Relaxed structures: Fm-3m PbS(100) on P-3m1 Hf2N2S(0001)

3 cells of PbS(100) on 5 of Hf2N2S(0001), with [001] along [1-100]; the film is strained by +4.0% and +0.1% in the plane and −0.4% along its normal. The learned potential PET-MAD placed the film on the substrate, for up to three pairs of terminations. DFT then relaxed up to 6 Å on each side of the interface, with the rest of the substrate held and the rest of the film rigid, and the same atoms of each slab alone.

The interface (40 Hf, 40 N, 24 Pb and 44 S atoms), relaxed in r2SCAN+rVV10:
148
Lattice="0 6.1848 0 -8.927 -3.0924 0 0 0 60.48" pbc="T T F"
N -5.357 -1.029 6.596
N -7.142 2.063 6.596
N -3.571 2.063 6.596
N -0.001 2.063 6.596
N -1.786 5.155 6.596
Hf -7.142 -2.061 7.129
Hf -5.357 1.032 7.129
Hf -1.786 1.032 7.129
Hf -3.571 4.124 7.129
Hf -0.001 4.124 7.129
S -8.926 -3.09 9.023
S -7.14 0.003 9.023
S -3.57 0.003 9.023
S -5.355 3.095 9.023
S -1.784 3.095 9.023
Hf -5.357 -1.031 10.908
Hf -7.143 2.062 10.908
Hf -3.572 2.062 10.908
Hf -0.001 2.062 10.908
Hf -1.787 5.154 10.908
N -7.142 -2.062 11.358
N -5.356 1.031 11.358
N -1.785 1.031 11.358
N -3.571 4.123 11.358
N 0 4.123 11.358
N -5.356 -1.031 13.078
N -7.142 2.062 13.078
N -3.571 2.062 13.078
N 0 2.062 13.078
N -1.785 5.154 13.078
Hf -7.142 -2.062 13.523
Hf -5.356 1.031 13.523
Hf -1.785 1.031 13.523
Hf -3.571 4.123 13.523
Hf 0 4.123 13.523
S -7.142 0 15.415
S -3.571 0 15.415
S 0 0 15.415
S -5.356 3.092 15.415
S -1.785 3.092 15.415
Hf -5.356 -1.031 17.307
Hf -7.142 2.062 17.307
Hf -3.571 2.062 17.307
Hf 0 2.062 17.307
Hf -1.785 5.154 17.307
N -7.142 -2.062 17.752
N -5.356 1.031 17.752
N -1.785 1.031 17.752
N -3.571 4.123 17.752
N 0 4.123 17.752
N -5.356 -1.031 19.472
N -7.142 2.062 19.472
N -3.571 2.062 19.472
N 0 2.062 19.472
N -1.785 5.154 19.472
Hf -7.142 -2.062 19.917
Hf -5.356 1.031 19.917
Hf -1.785 1.031 19.917
Hf -3.571 4.123 19.917
Hf 0 4.123 19.917
S -7.142 0 21.809
S -3.571 0 21.809
S 0 0 21.809
S -5.356 3.092 21.809
S -1.785 3.092 21.809
Hf -5.356 -1.031 23.701
Hf -7.142 2.062 23.701
Hf -3.571 2.062 23.701
Hf 0 2.062 23.701
Hf -1.785 5.154 23.701
N -7.142 -2.062 24.146
N -5.356 1.031 24.146
N -1.785 1.031 24.146
N -3.571 4.123 24.146
N 0 4.123 24.146
N -8.922 -1.029 25.862
N -5.364 -1.034 25.865
N -7.147 2.064 25.861
N -3.57 2.061 25.866
N -1.776 5.151 25.864
Hf -7.15 -2.059 26.322
Hf -8.918 1.033 26.322
Hf -5.37 1.029 26.302
Hf -1.77 1.029 26.302
Hf -3.57 4.119 26.291
S -3.567 -0.014 28.129
S -5.403 3.075 28.191
S -1.738 3.078 28.194
S -8.916 -3.074 28.257
S -7.154 0.019 28.252
Hf -5.316 -1.033 29.946
Hf -3.57 2.049 29.896
Hf -1.823 5.151 29.959
Hf -7.069 2.06 30.405
Hf -0.063 2.058 30.415
N -3.572 4.078 30.466
N -5.245 0.968 30.565
N -1.893 0.971 30.574
N -7.08 -1.993 30.707
N -0.053 4.193 30.716
S -6.647 1.979 33.089
S -0.438 1.964 33.092
Pb -6.525 -1.444 33.23
Pb -3.522 1.578 33.17
Pb -0.551 4.741 33.244
S -3.526 -1.066 33.436
S -3.534 1.926 36.052
S -6.546 -1.506 36.231
Pb -6.51 1.852 36.208
Pb -0.554 1.851 36.22
S -0.512 4.673 36.243
Pb -3.529 4.842 36.151
Pb -6.501 -1.337 39.154
S -6.501 1.755 39.154
Pb -3.525 1.755 39.154
S -0.55 1.755 39.154
S -3.525 4.848 39.154
Pb -0.55 4.848 39.154
S -6.501 -1.337 42.113
Pb -6.501 1.755 42.113
S -3.525 1.755 42.113
Pb -0.55 1.755 42.113
Pb -3.525 4.848 42.113
S -0.55 4.848 42.113
Pb -6.501 -1.337 45.073
S -6.501 1.755 45.073
Pb -3.525 1.755 45.073
S -0.55 1.755 45.073
S -3.525 4.848 45.073
Pb -0.55 4.848 45.073
S -6.501 -1.337 48.032
Pb -6.501 1.755 48.032
S -3.525 1.755 48.032
Pb -0.55 1.755 48.032
Pb -3.525 4.848 48.032
S -0.55 4.848 48.032
Pb -6.498 -1.345 51.122
Pb -3.522 1.747 51.122
Pb -0.546 4.839 51.122
S -6.492 1.701 51.163
S -0.541 1.701 51.163
S -3.517 4.794 51.163
S -6.49 -1.502 53.886
Pb -3.526 -1.204 53.923
S -3.515 1.59 53.886
Pb -6.502 1.888 53.923
Pb -0.55 1.888 53.923
S -0.539 4.683 53.886

The strained slab of Fm-3m PbS(100) alone (24 Pb and 24 S atoms), relaxed in r2SCAN+rVV10:
48
Lattice="0 6.1848 0 -8.927 -3.0924 0 0 0 34.56" pbc="T T F"
Pb -6.504 -1.226 6.949
Pb -3.514 1.863 6.95
Pb -0.545 4.686 6.95
S -6.477 1.544 6.989
S -0.538 1.93 6.982
S -3.531 4.633 6.994
S -6.494 -1.41 9.714
Pb -6.492 1.743 9.749
S -3.512 1.677 9.713
Pb -0.541 1.744 9.748
S -0.539 4.818 9.718
Pb -3.521 4.836 9.751
Pb -6.497 -1.348 12.842
S -6.497 1.744 12.842
Pb -3.521 1.744 12.842
S -0.546 1.744 12.842
S -3.521 4.837 12.842
Pb -0.546 4.837 12.842
S -6.497 -1.348 15.801
Pb -6.497 1.744 15.801
S -3.521 1.744 15.801
Pb -0.546 1.744 15.801
Pb -3.521 4.837 15.801
S -0.546 4.837 15.801
Pb -6.497 -1.348 18.761
S -6.497 1.744 18.761
Pb -3.521 1.744 18.761
S -0.546 1.744 18.761
S -3.521 4.837 18.761
Pb -0.546 4.837 18.761
S -6.497 -1.348 21.72
Pb -6.497 1.744 21.72
S -3.521 1.744 21.72
Pb -0.546 1.744 21.72
Pb -3.521 4.837 21.72
S -0.546 4.837 21.72
Pb -6.494 -1.356 24.81
Pb -3.518 1.736 24.81
Pb -0.543 4.829 24.81
S -6.489 1.69 24.851
S -0.537 1.69 24.851
S -3.513 4.783 24.851
S -6.487 -1.513 27.574
Pb -3.522 -1.215 27.611
S -3.511 1.58 27.574
Pb -6.498 1.877 27.611
Pb -0.547 1.877 27.611
S -0.535 4.672 27.574
